Relaxed structures: I4/mmm Sr2TiO4(001) on F-43m NbRuSb(100)

5 cells of Sr2TiO4(001) on 4 of NbRuSb(100), with [120] along [01-1]; the film is strained by +0.2% and +0.2% in the plane and +0.0% along its normal. The learned potential PET-MAD placed the film on the substrate, for up to three pairs of terminations. DFT then relaxed up to 6 Å on each side of the interface, with the rest of the substrate held and the rest of the film rigid, and the same atoms of each slab alone.

The interface (32 Nb, 60 O, 32 Ru, 32 Sb, 30 Sr and 15 Ti atoms), relaxed in r2SCAN+rVV10:
201
Lattice="0 8.6973 0 -8.6973 0 0 0 0 56" pbc="T T F"
Ru -2.172 0.009 6.747
Ru -6.521 4.357 6.747
Sb -8.448 0.006 7.776
Sb -4.594 0.005 7.774
Sb -4.099 4.355 7.776
Sb -0.246 4.354 7.774
Nb -2.174 2.02 8.064
Nb -6.521 2.331 8.063
Nb -6.523 6.369 8.064
Nb -2.172 6.679 8.063
Ru -8.695 2.178 9.486
Ru -4.348 2.177 9.487
Ru -4.346 6.527 9.486
Ru 0.001 6.526 9.487
Nb -8.682 0.001 10.987
Nb -4.362 0.001 10.988
Sb -6.521 2.184 11.038
Sb -2.171 2.167 11.038
Nb -4.333 4.349 10.987
Nb -0.014 4.35 10.988
Sb -6.52 6.516 11.038
Sb -2.172 6.533 11.038
Ru -6.523 0 12.539
Ru -2.174 0 12.539
Ru -6.523 4.349 12.539
Ru -2.174 4.349 12.539
Sb -4.349 0 14.076
Sb 0 0 14.076
Nb -6.523 2.174 14.076
Nb -2.174 2.174 14.076
Sb -4.349 4.349 14.076
Sb 0 4.349 14.076
Nb -6.523 6.523 14.076
Nb -2.174 6.523 14.076
Ru -4.349 2.174 15.614
Ru 0 2.174 15.614
Ru -4.349 6.523 15.614
Ru 0 6.523 15.614
Nb -4.349 0 17.151
Nb 0 0 17.151
Sb -6.523 2.174 17.151
Sb -2.174 2.174 17.151
Nb -4.349 4.349 17.151
Nb 0 4.349 17.151
Sb -6.523 6.523 17.151
Sb -2.174 6.523 17.151
Ru -6.523 0 18.688
Ru -2.174 0 18.688
Ru -6.523 4.349 18.688
Ru -2.174 4.349 18.688
Sb -4.349 0 20.226
Sb 0 0 20.226
Nb -6.523 2.174 20.226
Nb -2.174 2.174 20.226
Sb -4.349 4.349 20.226
Sb 0 4.349 20.226
Nb -6.523 6.523 20.226
Nb -2.174 6.523 20.226
Ru -4.349 2.174 21.763
Ru 0 2.174 21.763
Ru -4.349 6.523 21.763
Ru 0 6.523 21.763
Nb -4.349 0 23.301
Nb 0 0 23.301
Sb -6.523 2.174 23.301
Sb -2.174 2.174 23.301
Nb -4.349 4.349 23.301
Nb 0 4.349 23.301
Sb -6.523 6.523 23.301
Sb -2.174 6.523 23.301
Ru -6.523 0 24.838
Ru -2.174 0 24.838
Ru -6.523 4.349 24.838
Ru -2.174 4.349 24.838
Sb -0.003 0.011 26.321
Sb -8.694 4.339 26.321
Sb -4.349 0.019 26.374
Nb -6.521 2.176 26.419
Nb -2.177 2.174 26.419
Sb -4.348 4.331 26.374
Nb -6.523 6.517 26.383
Nb -2.176 6.53 26.383
Ru -0.002 6.524 27.84
Ru -0.001 2.176 27.872
Ru -4.351 6.524 27.9
Ru -4.349 2.174 27.974
Nb -0.155 4.358 29.289
Nb -8.548 8.692 29.29
Nb -4.184 4.368 29.409
Nb -4.519 8.679 29.409
Sb -6.526 6.153 29.486
Sb -2.176 6.895 29.484
Sb -2.137 2.078 29.608
Sb -6.562 2.275 29.608
Ru -2.028 4.624 30.741
Ru -6.679 8.426 30.741
O -1.833 5.395 32.645
O -6.889 7.66 32.645
O -3.551 0.457 32.844
O -5.174 3.903 32.846
Sr -7.853 4.69 32.844
Sr -4.364 6.53 32.834
Sr -0.873 8.372 32.843
O -0.012 2.18 32.911
Sr -6.056 1.452 33.037
Sr -2.676 2.91 33.036
O -0.014 6.529 34.519
O -6.108 5.696 34.642
O -2.618 7.362 34.64
Ti -3.507 0.402 34.742
Ti -5.222 3.962 34.743
O -7.84 0.438 34.802
O -1.761 1.283 34.796
Ti -0.016 2.183 34.76
O -6.966 3.08 34.798
O -0.886 3.923 34.803
O -3.476 4.802 34.796
Ti -1.744 5.642 34.761
Ti -6.983 7.419 34.763
O -5.25 8.256 34.797
O -4.364 2.18 34.851
Sr -6.111 1.347 36.589
Sr -2.619 3.016 36.589
Sr -7.824 4.774 36.573
Sr -4.363 6.53 36.571
Sr -0.905 8.287 36.573
O -1.687 5.73 36.684
O -7.04 7.329 36.685
O -3.474 0.352 36.761
O -0.014 2.179 36.794
O -5.25 4.008 36.762
O -6.104 1.311 39.041
O -2.625 3.05 39.041
O -7.843 4.79 39.041
O -4.364 6.529 39.041
O -0.885 8.268 39.041
Sr -3.494 0.442 39.2
Sr -0.015 2.181 39.2
Sr -5.233 3.921 39.2
Sr -1.755 5.66 39.2
Sr -6.973 7.4 39.2
O -7.843 0.441 41.031
Ti -6.103 1.312 41.031
O -1.756 1.311 41.03
O -4.364 2.181 41.031
O -6.974 3.051 41.03
Ti -2.624 3.051 41.031
O -0.885 3.92 41.031
Ti -7.843 4.791 41.031
O -3.495 4.79 41.03
O -6.103 5.66 41.031
Ti -4.364 6.53 41.031
O -0.016 6.53 41.03
O -2.624 7.399 41.031
O -5.235 8.269 41.03
Ti -0.885 8.27 41.031
Sr -3.494 0.442 42.862
Sr -0.015 2.182 42.862
Sr -5.233 3.921 42.862
Sr -1.755 5.66 42.862
Sr -6.973 7.4 42.862
O -6.103 1.312 43.02
O -2.624 3.051 43.02
O -7.843 4.791 43.02
O -4.364 6.53 43.02
O -0.885 8.27 43.02
O -3.502 0.437 45.331
O -0.024 2.177 45.331
O -5.242 3.916 45.331
O -1.763 5.656 45.331
O -6.981 7.395 45.331
Sr -6.1 1.315 45.486
Sr -2.621 3.055 45.486
Sr -7.84 4.794 45.486
Sr -4.361 6.534 45.486
Sr -0.882 8.273 45.486
O -7.848 0.44 47.329
Ti -3.491 0.446 47.342
O -1.761 1.309 47.329
O -4.369 2.179 47.329
Ti -0.012 2.186 47.342
O -6.979 3.049 47.329
Ti -5.231 3.925 47.342
O -0.89 3.918 47.329
O -3.5 4.788 47.329
O -6.109 5.658 47.329
Ti -1.752 5.665 47.342
O -0.021 6.527 47.329
Ti -6.97 7.404 47.342
O -2.63 7.397 47.329
O -5.24 8.267 47.329
Sr -6.097 1.318 49.111
Sr -2.618 3.058 49.111
Sr -7.837 4.797 49.111
Sr -4.358 6.536 49.111
Sr -0.879 8.276 49.111
O -3.504 0.435 49.279
O -0.025 2.175 49.279
O -5.244 3.914 49.279
O -1.765 5.654 49.279
O -6.983 7.393 49.279

The strained slab of I4/mmm Sr2TiO4(001) alone (60 O, 30 Sr and 15 Ti atoms), relaxed in r2SCAN+rVV10:
105
Lattice="0 8.6973 0 -8.6973 0 0 0 0 30.24" pbc="T T F"
O -3.498 0.444 6.878
O -0.019 2.183 6.878
O -5.237 3.922 6.878
O -1.758 5.662 6.878
O -6.976 7.401 6.878
Sr -6.105 1.317 7.051
Sr -2.627 3.056 7.051
Sr -7.845 4.796 7.051
Sr -4.366 6.535 7.051
Sr -0.887 8.275 7.051
O -7.846 0.445 8.83
Ti -3.497 0.447 8.819
O -1.758 1.314 8.83
O -4.367 2.184 8.83
Ti -0.018 2.186 8.819
O -6.976 3.054 8.83
Ti -5.236 3.925 8.819
O -0.888 3.924 8.83
O -3.497 4.793 8.83
O -6.106 5.663 8.83
Ti -1.757 5.665 8.819
O -0.018 6.533 8.83
Ti -6.976 7.404 8.819
O -2.627 7.402 8.83
O -5.237 8.272 8.83
Sr -6.105 1.316 10.675
Sr -2.626 3.055 10.675
Sr -7.845 4.795 10.675
Sr -4.366 6.534 10.675
Sr -0.887 8.274 10.675
O -3.497 0.444 10.824
O -0.018 2.183 10.824
O -5.237 3.923 10.824
O -1.758 5.662 10.824
O -6.976 7.402 10.824
O -6.105 1.315 13.13
O -2.626 3.054 13.13
O -7.844 4.793 13.13
O -4.365 6.533 13.13
O -0.887 8.272 13.13
Sr -3.495 0.446 13.289
Sr -0.016 2.185 13.289
Sr -5.235 3.925 13.289
Sr -1.756 5.664 13.289
Sr -6.974 7.404 13.289
O -7.844 0.445 15.12
Ti -6.105 1.316 15.12
O -1.757 1.315 15.12
O -4.365 2.185 15.12
O -6.975 3.055 15.12
Ti -2.626 3.055 15.12
O -0.886 3.924 15.12
Ti -7.844 4.795 15.12
O -3.496 4.794 15.12
O -6.104 5.664 15.12
Ti -4.365 6.534 15.12
O -0.018 6.534 15.12
O -2.626 7.403 15.12
O -5.236 8.273 15.12
Ti -0.886 8.274 15.12
Sr -3.495 0.446 16.951
Sr -0.016 2.186 16.951
Sr -5.235 3.925 16.951
Sr -1.756 5.665 16.951
Sr -6.974 7.404 16.951
O -6.105 1.316 17.11
O -2.626 3.056 17.11
O -7.844 4.795 17.11
O -4.365 6.534 17.11
O -0.886 8.274 17.11
O -3.504 0.441 19.42
O -0.025 2.181 19.42
O -5.243 3.92 19.42
O -1.764 5.66 19.42
O -6.982 7.399 19.42
Sr -6.101 1.319 19.576
Sr -2.622 3.059 19.576
Sr -7.841 4.798 19.576
Sr -4.362 6.537 19.576
Sr -0.883 8.277 19.576
O -7.849 0.444 21.418
Ti -3.492 0.45 21.431
O -1.762 1.313 21.418
O -4.37 2.183 21.418
Ti -0.013 2.19 21.431
O -6.98 3.053 21.418
Ti -5.232 3.929 21.431
O -0.891 3.922 21.418
O -3.501 4.792 21.418
O -6.11 5.662 21.418
Ti -1.753 5.669 21.431
O -0.022 6.531 21.418
Ti -6.971 7.408 21.431
O -2.631 7.401 21.418
O -5.241 8.271 21.418
Sr -6.098 1.322 23.2
Sr -2.619 3.062 23.2
Sr -7.838 4.801 23.2
Sr -4.359 6.54 23.2
Sr -0.88 8.28 23.2
O -3.506 0.439 23.368
O -0.027 2.179 23.368
O -5.245 3.918 23.368
O -1.766 5.658 23.368
O -6.984 7.397 23.368
